Relaxed structures: Fm-3m Al(100) on Pna21 ZnSiN2(010)

13 cells of Al(100) on 4 of ZnSiN2(010), with [05-1] along [001]; the film is strained by +3.1% and −1.0% in the plane and −0.9% along its normal. The learned potential PET-MAD placed the film on the substrate, for up to three pairs of terminations. DFT then relaxed up to 6 Å on each side of the interface, with the rest of the substrate held and the rest of the film rigid, and the same atoms of each slab alone.

The interface (Al78N96Si48Zn48), relaxed in r2SCAN+rVV10:
270
Lattice="10.0373 0 0 0 10.4577 0 0 0 43.2" pbc="T T F"
N 3.021 2.119 6.868
N 8.04 2.119 6.868
N 3.021 7.348 6.868
N 8.04 7.348 6.868
Zn 4.898 2.077 7.161
Zn 9.916 2.077 7.161
Zn 4.898 7.306 7.161
Zn 9.916 7.306 7.161
N 0.799 0.33 7.268
N 5.818 0.33 7.268
N 0.799 5.558 7.268
N 5.818 5.558 7.268
Si 2.425 0.675 7.375
Si 7.443 0.675 7.375
Si 2.425 5.904 7.375
Si 7.443 5.904 7.375
N 3.295 4.924 8.459
N 8.314 4.924 8.459
N 3.295 10.153 8.459
N 8.314 10.153 8.459
Zn 2.499 3.094 8.551
Zn 7.518 3.094 8.551
Si 0.018 4.845 8.623
Si 5.037 4.845 8.623
Zn 2.499 8.322 8.551
Zn 7.518 8.322 8.551
Si 0.018 10.074 8.623
Si 5.037 10.074 8.623
N 0.479 3.181 8.798
N 5.498 3.181 8.798
N 0.479 8.41 8.798
N 5.498 8.41 8.798
N 0.472 0.561 10.039
N 5.491 0.561 10.039
N 0.472 5.79 10.039
N 5.491 5.79 10.039
Zn 2.509 0.447 10.239
Zn 7.527 0.447 10.239
Si 5.011 2.239 10.196
Si 10.029 2.239 10.196
Zn 2.509 5.676 10.239
Zn 7.527 5.676 10.239
Si 5.011 7.468 10.196
Si 10.029 7.468 10.196
N 3.272 2.33 10.343
N 8.29 2.33 10.343
N 3.272 7.559 10.343
N 8.29 7.559 10.343
N 0.766 2.91 11.594
N 5.785 2.91 11.594
N 0.766 8.138 11.594
N 5.785 8.138 11.594
Si 2.505 2.994 11.748
Si 7.523 2.994 11.748
Si 2.505 8.223 11.748
Si 7.523 8.223 11.748
Zn 0 4.793 11.755
Zn 5.018 4.793 11.755
Zn 0 10.021 11.755
Zn 5.018 10.021 11.755
N 2.985 4.665 11.919
N 8.004 4.665 11.919
N 2.985 9.894 11.919
N 8.004 9.894 11.919
N 2.985 2.051 13.144
N 8.004 2.051 13.144
N 2.985 7.28 13.144
N 8.004 7.28 13.144
Si 2.506 0.38 13.312
Si 7.525 0.38 13.312
Zn 0 2.178 13.316
Zn 5.019 2.178 13.316
Si 2.506 5.609 13.312
Si 7.525 5.609 13.312
Zn 0 7.407 13.316
Zn 5.019 7.407 13.316
N 0.771 0.291 13.476
N 5.789 0.291 13.476
N 0.771 5.52 13.476
N 5.789 5.52 13.476
N 3.28 4.938 14.71
N 8.299 4.938 14.71
N 3.28 10.166 14.71
N 8.299 10.166 14.71
Zn 2.51 3.051 14.87
Zn 7.528 3.051 14.87
Si 5.015 4.849 14.874
Si 10.034 4.849 14.874
Zn 2.51 8.28 14.87
Zn 7.528 8.28 14.87
Si 5.015 10.078 14.874
Si 10.034 10.078 14.874
N 0.476 3.178 15.041
N 5.495 3.178 15.041
N 0.476 8.407 15.041
N 5.495 8.407 15.041
N 0.476 0.563 16.267
N 5.495 0.563 16.267
N 0.476 5.792 16.267
N 5.495 5.792 16.267
Zn 2.51 0.436 16.438
Zn 7.528 0.436 16.438
Si 5.015 2.235 16.434
Si 10.034 2.235 16.434
Zn 2.51 5.665 16.438
Zn 7.528 5.665 16.438
Si 5.015 7.463 16.434
Si 10.034 7.463 16.434
N 3.28 2.323 16.598
N 8.299 2.323 16.598
N 3.28 7.552 16.598
N 8.299 7.552 16.598
N 0.771 2.906 17.832
N 5.789 2.906 17.832
N 0.771 8.134 17.832
N 5.789 8.134 17.832
Si 2.506 2.994 17.996
Si 7.525 2.994 17.996
Zn 0 4.792 17.992
Zn 5.019 4.792 17.992
Si 2.506 8.223 17.996
Si 7.525 8.223 17.996
Zn 0 10.021 17.992
Zn 5.019 10.021 17.992
N 2.985 4.665 18.163
N 8.004 4.665 18.163
N 2.985 9.894 18.163
N 8.004 9.894 18.163
N 2.986 2.055 19.388
N 8.006 2.059 19.395
N 2.983 7.279 19.388
N 8.008 7.281 19.39
Si 2.503 0.383 19.547
Si 7.522 0.386 19.547
Zn 5.018 7.399 19.542
Zn 0 2.184 19.571
Zn 5.018 2.186 19.561
Si 2.503 5.608 19.558
Si 7.532 5.61 19.575
Zn -0.001 7.4 19.551
N 0.767 0.297 19.712
N 5.786 0.304 19.701
N 0.765 5.51 19.721
N 5.793 5.519 19.711
N 3.279 10.153 20.93
N 8.291 10.159 20.933
N 3.289 4.945 20.956
N 8.292 4.964 21.001
Zn 2.491 3.071 21.1
Zn 7.527 3.082 21.122
Si 10.027 4.845 21.13
Si 5.029 4.851 21.113
Zn 2.504 8.279 21.107
Zn 7.546 8.26 21.131
Si 5.014 10.082 21.096
Si 10.022 10.085 21.109
N 5.505 8.41 21.24
N 0.471 3.18 21.315
N 5.5 3.183 21.288
N 0.466 8.408 21.273
N 0.462 0.585 22.492
N 5.491 0.578 22.479
N 0.524 5.784 22.496
N 5.517 5.794 22.501
Zn 2.49 0.467 22.616
Zn 7.511 0.507 22.608
Si 5.04 7.473 22.625
Si 4.99 2.234 22.662
Si 10.006 2.25 22.711
Zn 2.569 5.67 22.702
Si 0 7.439 22.653
N 3.262 2.328 22.784
N 3.308 7.544 22.844
N 8.278 2.407 22.864
Zn 7.568 5.588 22.918
N 8.309 7.491 22.88
N 0.808 8.114 24.024
N 5.817 8.196 23.986
N 5.701 2.885 24.12
N 0.768 2.84 24.161
Zn 4.896 4.897 24.221
Si 2.553 8.356 24.186
Si 7.57 8.369 24.204
N 8.055 10.004 24.228
Zn 0.044 10.052 24.215
Si 2.563 2.848 24.291
Zn 0.596 4.902 24.337
N 2.994 10.007 24.3
Zn 5.032 10.122 24.257
Si 7.489 2.878 24.367
N 2.892 4.567 24.48
N 7.819 4.543 24.806
Al 7.991 0.768 25.697
Al 0.551 7.204 25.741
Al 5.383 7.427 25.677
Al 2.787 0.657 25.842
Al 5.043 2.306 25.893
Al 0.377 2.119 25.968
Al 6.473 5.087 26.104
Al 9.08 5.075 26.231
Al 2.974 5.023 26.32
Al 3.018 7.862 26.544
Al 7.932 7.687 26.577
Al 0.222 9.816 26.71
Al 5.761 10.207 26.682
Al 2.587 2.763 27.922
Al 5.024 4.145 28.131
Al 6.567 1.826 28.204
Al 8.909 3.313 28.206
Al 4.004 0.407 28.348
Al 1.075 5.07 28.273
Al 8.082 9.882 28.286
Al 7.381 5.754 28.424
Al 9.759 7.421 28.414
Al 5.794 8.163 28.367
Al 0.462 1.056 28.545
Al 3.559 6.499 28.556
Al 1.985 9.066 28.56
Al 8.483 1.378 30.304
Al 4.648 2.197 30.259
Al 0.789 3.063 30.258
Al 6.957 3.77 30.267
Al 3.115 4.537 30.268
Al 9.292 5.401 30.328
Al 7.742 7.831 30.321
Al 6.173 10.255 30.274
Al 2.319 0.61 30.404
Al 5.461 6.177 30.364
Al 1.572 6.991 30.363
Al 3.93 8.642 30.351
Al 10.022 9.43 30.365
Al 4.264 0.179 32.27
Al 0.404 0.983 32.27
Al 6.58 1.788 32.27
Al 2.72 2.592 32.27
Al 8.897 3.396 32.27
Al 5.036 4.201 32.27
Al 1.176 5.005 32.27
Al 7.352 5.81 32.27
Al 3.492 6.614 32.27
Al 9.669 7.419 32.27
Al 5.808 8.223 32.27
Al 1.948 9.027 32.27
Al 8.124 9.832 32.27
Al 2.336 0.58 34.266
Al 8.512 1.384 34.266
Al 4.652 2.189 34.266
Al 0.791 2.993 34.266
Al 6.968 3.798 34.266
Al 3.108 4.602 34.266
Al 9.284 5.407 34.266
Al 5.424 6.211 34.266
Al 1.564 7.015 34.266
Al 7.74 7.82 34.266
Al 3.88 8.624 34.266
Al 0.019 9.429 34.266
Al 6.196 10.233 34.266
Al 4.266 0.179 36.282
Al 0.405 0.983 36.282
Al 6.582 1.788 36.282
Al 2.721 2.592 36.282
Al 8.898 3.396 36.282
Al 5.038 4.201 36.282
Al 1.177 5.005 36.282
Al 7.354 5.81 36.282
Al 3.494 6.614 36.282
Al 9.67 7.418 36.282
Al 5.81 8.223 36.282
Al 1.949 9.027 36.282
Al 8.126 9.832 36.282

The strained slab of Fm-3m Al(100) alone (Al78), relaxed in r2SCAN+rVV10:
78
Lattice="10.0373 0 0 0 10.4577 0 0 0 23.04" pbc="T T F"
Al 2.335 0.627 6.59
Al 8.512 1.431 6.59
Al 4.652 2.236 6.59
Al 0.791 3.04 6.59
Al 6.968 3.844 6.59
Al 3.108 4.649 6.59
Al 9.284 5.453 6.59
Al 5.424 6.258 6.59
Al 1.563 7.062 6.59
Al 7.74 7.867 6.59
Al 3.88 8.671 6.59
Al 0.019 9.476 6.59
Al 6.196 10.28 6.59
Al 4.266 0.224 8.584
Al 0.405 1.029 8.584
Al 6.582 1.833 8.584
Al 2.721 2.638 8.584
Al 8.898 3.442 8.584
Al 5.038 4.247 8.584
Al 1.177 5.051 8.584
Al 7.354 5.856 8.584
Al 3.494 6.66 8.584
Al 9.67 7.464 8.584
Al 5.81 8.269 8.584
Al 1.949 9.073 8.584
Al 8.126 9.878 8.584
Al 2.335 0.627 10.565
Al 8.512 1.431 10.565
Al 4.652 2.236 10.565
Al 0.791 3.04 10.565
Al 6.968 3.845 10.565
Al 3.107 4.649 10.565
Al 9.284 5.454 10.565
Al 5.424 6.258 10.565
Al 1.563 7.063 10.565
Al 7.74 7.867 10.565
Al 3.879 8.671 10.565
Al 0.019 9.476 10.565
Al 6.196 10.28 10.565
Al 4.265 0.225 12.523
Al 0.405 1.03 12.523
Al 6.582 1.834 12.523
Al 2.721 2.639 12.523
Al 8.898 3.443 12.523
Al 5.037 4.247 12.523
Al 1.177 5.052 12.523
Al 7.354 5.856 12.523
Al 3.493 6.661 12.523
Al 9.67 7.465 12.523
Al 5.809 8.27 12.523
Al 1.949 9.074 12.523
Al 8.126 9.879 12.523
Al 2.337 0.626 14.519
Al 8.514 1.431 14.519
Al 4.653 2.235 14.519
Al 0.793 3.04 14.519
Al 6.969 3.844 14.519
Al 3.109 4.649 14.519
Al 9.286 5.453 14.519
Al 5.425 6.258 14.519
Al 1.565 7.062 14.519
Al 7.742 7.866 14.519
Al 3.881 8.671 14.519
Al 0.021 9.475 14.519
Al 6.197 10.28 14.519
Al 4.267 0.225 16.535
Al 0.406 1.03 16.535
Al 6.583 1.834 16.535
Al 2.723 2.639 16.535
Al 8.899 3.443 16.535
Al 5.039 4.247 16.535
Al 1.179 5.052 16.535
Al 7.355 5.856 16.535
Al 3.495 6.661 16.535
Al 9.671 7.465 16.535
Al 5.811 8.27 16.535
Al 1.951 9.074 16.535
Al 8.127 9.879 16.535

The interface (Al78N96Si48Zn48), relaxed in r2SCAN+rVV10:
270
Lattice="10.0373 0 0 0 10.4577 0 0 0 43.2" pbc="T T F"
N 0.751 2.886 6.864
N 5.769 2.886 6.864
N 0.751 8.115 6.864
N 5.769 8.115 6.864
Zn 4.914 4.562 7.176
Zn 9.933 4.562 7.176
N 3.003 4.673 7.248
N 8.022 4.673 7.248
Zn 4.914 9.791 7.176
Zn 9.933 9.791 7.176
N 3.003 9.901 7.248
N 8.022 9.901 7.248
Si 2.286 3.154 7.348
Si 7.305 3.154 7.348
Si 2.286 8.383 7.348
Si 7.305 8.383 7.348
N 3.003 2.047 8.435
N 8.021 2.047 8.435
N 3.003 7.276 8.435
N 8.021 7.276 8.435
Zn 5.012 2.131 8.542
Zn 10.03 2.131 8.542
Zn 5.012 7.36 8.542
Zn 10.03 7.36 8.542
Si 2.498 0.385 8.606
Si 7.516 0.385 8.606
Si 2.498 5.614 8.606
Si 7.516 5.614 8.606
N 0.764 0.284 8.78
N 5.782 0.284 8.78
N 0.764 5.513 8.78
N 5.782 5.513 8.78
N 3.273 4.958 10.028
N 8.292 4.958 10.028
N 3.273 10.187 10.028
N 8.292 10.187 10.028
Zn 2.506 3.071 10.216
Zn 7.525 3.071 10.216
Si 5.015 4.846 10.19
Si 10.034 4.846 10.19
Zn 2.506 8.3 10.216
Zn 7.525 8.3 10.216
Si 5.015 10.075 10.19
Si 10.034 10.075 10.19
N 0.473 3.169 10.337
N 5.492 3.169 10.337
N 0.473 8.397 10.337
N 5.492 8.397 10.337
N 0.478 0.561 11.58
N 5.496 0.561 11.58
N 0.478 5.79 11.58
N 5.496 5.79 11.58
Si 0 2.233 11.737
Si 5.018 2.233 11.737
Si 0 7.462 11.737
Si 5.018 7.462 11.737
Zn 2.509 0.439 11.755
Zn 7.528 0.439 11.755
Zn 2.509 5.668 11.755
Zn 7.528 5.668 11.755
N 3.28 2.323 11.903
N 8.299 2.323 11.903
N 3.28 7.552 11.903
N 8.299 7.552 11.903
N 0.771 2.906 13.138
N 5.789 2.906 13.138
N 0.771 8.134 13.138
N 5.789 8.134 13.138
Si 2.506 2.994 13.302
Si 7.525 2.994 13.302
Zn 0 4.792 13.298
Zn 5.019 4.792 13.298
Si 2.506 8.223 13.302
Si 7.525 8.223 13.302
Zn 0 10.021 13.298
Zn 5.019 10.021 13.298
N 2.985 4.665 13.469
N 8.004 4.665 13.469
N 2.985 9.894 13.469
N 8.004 9.894 13.469
N 2.985 2.051 14.694
N 8.004 2.051 14.694
N 2.985 7.28 14.694
N 8.004 7.28 14.694
Si 2.506 0.38 14.861
Si 7.525 0.38 14.861
Zn 0 2.178 14.866
Zn 5.019 2.178 14.866
Si 2.506 5.609 14.861
Si 7.525 5.609 14.861
Zn 0 7.407 14.866
Zn 5.019 7.407 14.866
N 0.771 0.291 15.025
N 5.789 0.291 15.025
N 0.771 5.52 15.025
N 5.789 5.52 15.025
N 3.28 4.938 16.26
N 8.299 4.938 16.26
N 3.28 10.166 16.26
N 8.299 10.166 16.26
Zn 2.51 3.051 16.42
Zn 7.528 3.051 16.42
Si 5.015 4.849 16.424
Si 10.034 4.849 16.424
Zn 2.51 8.28 16.42
Zn 7.528 8.28 16.42
Si 5.015 10.078 16.424
Si 10.034 10.078 16.424
N 0.476 3.178 16.591
N 5.495 3.178 16.591
N 0.476 8.407 16.591
N 5.495 8.407 16.591
N 0.476 0.563 17.817
N 5.495 0.563 17.817
N 0.476 5.792 17.817
N 5.495 5.792 17.817
Zn 2.51 0.436 17.988
Zn 7.528 0.436 17.988
Si 5.015 2.235 17.984
Si 10.034 2.235 17.984
Zn 2.51 5.665 17.988
Zn 7.528 5.665 17.988
Si 5.015 7.463 17.984
Si 10.034 7.463 17.984
N 3.28 2.323 18.148
N 8.299 2.323 18.148
N 3.28 7.552 18.148
N 8.299 7.552 18.148
N 0.767 2.905 19.387
N 5.792 2.903 19.383
N 0.768 8.132 19.382
N 5.789 8.134 19.383
Zn 0.006 4.791 19.545
Zn 5.013 4.783 19.524
Si 2.505 8.216 19.54
Zn 0.002 10.021 19.531
Zn 5.011 10.016 19.527
Si 2.505 2.99 19.552
Si 7.528 3.002 19.556
Si 7.524 8.227 19.552
N 2.983 4.659 19.702
N 8.014 4.673 19.714
N 2.981 9.891 19.692
N 8.007 9.902 19.702
N 2.986 2.056 20.948
N 3.001 7.25 20.909
N 7.998 2.078 20.971
N 7.992 7.289 20.956
Si 2.508 0.386 21.082
Si 7.517 0.4 21.083
Zn 5.015 2.179 21.112
Zn 10.036 2.202 21.13
Si 2.51 5.584 21.106
Si 7.525 5.611 21.11
Zn 5.031 7.387 21.106
Zn 10.023 7.386 21.093
N 0.769 0.321 21.238
N 5.785 0.293 21.238
N 5.788 5.493 21.237
N 0.774 5.508 21.282
N 3.293 10.115 22.439
N 3.285 4.886 22.496
N 8.302 4.963 22.523
N 8.296 10.178 22.468
Si 5.022 4.824 22.637
Zn 2.486 8.246 22.585
Si 5.021 10.051 22.624
Si 10.027 10.083 22.612
Si 0 4.865 22.694
Zn 7.556 8.28 22.742
Zn 2.495 3.001 22.767
Zn 7.546 3.07 22.79
N 0.475 8.428 22.758
N 5.52 8.404 22.834
N 0.457 3.191 22.894
N 5.514 3.167 22.866
N 0.447 0.538 24.02
N 5.55 0.521 24.004
N 5.527 5.84 23.951
N 0.491 5.852 24.059
Zn 2.5 0.18 24.192
Zn 7.577 0.401 24.169
Si 4.964 2.179 24.205
Si 4.909 7.47 24.181
N 3.255 2.08 24.345
Si 0.027 2.232 24.299
Zn 2.585 5.618 24.261
Zn 7.699 5.851 24.278
N 3.193 7.534 24.279
Si 0.091 7.589 24.255
N 8.402 7.716 24.514
N 8.323 2.357 24.628
Al 5.717 5.289 25.739
Al 2.174 8.251 25.704
Al 5.597 0.001 25.903
Al 8.156 3.937 25.869
Al 0.437 5.397 25.943
Al 0.484 10.379 25.907
Al 8.012 8.778 26.038
Al 3.248 1.504 26.177
Al 8.05 1.313 26.453
Al 0.951 2.8 26.495
Al 5.574 2.862 26.554
Al 3.1 4.691 26.56
Al 5.229 7.843 26.585
Al 2.795 7.02 28.121
Al 0.454 8.533 28.074
Al 9.018 6.055 28.171
Al 4.22 9.569 28.219
Al 1.902 0.549 28.314
Al 5.118 5.411 28.347
Al 7.405 3.734 28.406
Al 6.922 7.734 28.435
Al 5.985 1.206 28.483
Al 9.645 2.097 28.533
Al 3.601 2.897 28.476
Al 1.278 4.528 28.503
Al 8.257 10.122 28.493
Al 4.728 7.38 30.247
Al 2.419 8.977 30.234
Al 0.149 0.087 30.343
Al 9.361 4.177 30.343
Al 7.084 5.743 30.323
Al 0.922 6.571 30.257
Al 3.974 0.917 30.358
Al 7.809 1.703 30.412
Al 1.655 2.513 30.373
Al 5.526 3.343 30.363
Al 3.214 4.954 30.386
Al 8.707 8.138 30.355
Al 6.279 9.716 30.354
Al 2.054 0.513 32.295
Al 5.914 1.318 32.295
Al 9.775 2.122 32.295
Al 3.598 2.927 32.295
Al 7.458 3.731 32.295
Al 1.282 4.535 32.295
Al 5.142 5.34 32.295
Al 9.002 6.144 32.295
Al 2.826 6.949 32.295
Al 6.686 7.753 32.295
Al 0.509 8.558 32.295
Al 4.37 9.362 32.295
Al 8.23 10.167 32.295
Al 0.125 0.112 34.291
Al 3.986 0.917 34.291
Al 7.846 1.721 34.291
Al 1.67 2.525 34.291
Al 5.53 3.33 34.291
Al 9.39 4.134 34.291
Al 3.214 4.939 34.291
Al 7.074 5.743 34.291
Al 0.897 6.548 34.291
Al 4.758 7.352 34.291
Al 8.618 8.156 34.291
Al 2.442 8.961 34.291
Al 6.302 9.765 34.291
Al 2.055 0.513 36.307
Al 5.916 1.318 36.307
Al 9.776 2.122 36.307
Al 3.599 2.927 36.307
Al 7.46 3.731 36.307
Al 1.283 4.536 36.307
Al 5.144 5.34 36.307
Al 9.004 6.144 36.307
Al 2.827 6.949 36.307
Al 6.688 7.753 36.307
Al 0.511 8.558 36.307
Al 4.372 9.362 36.307
Al 8.232 10.167 36.307
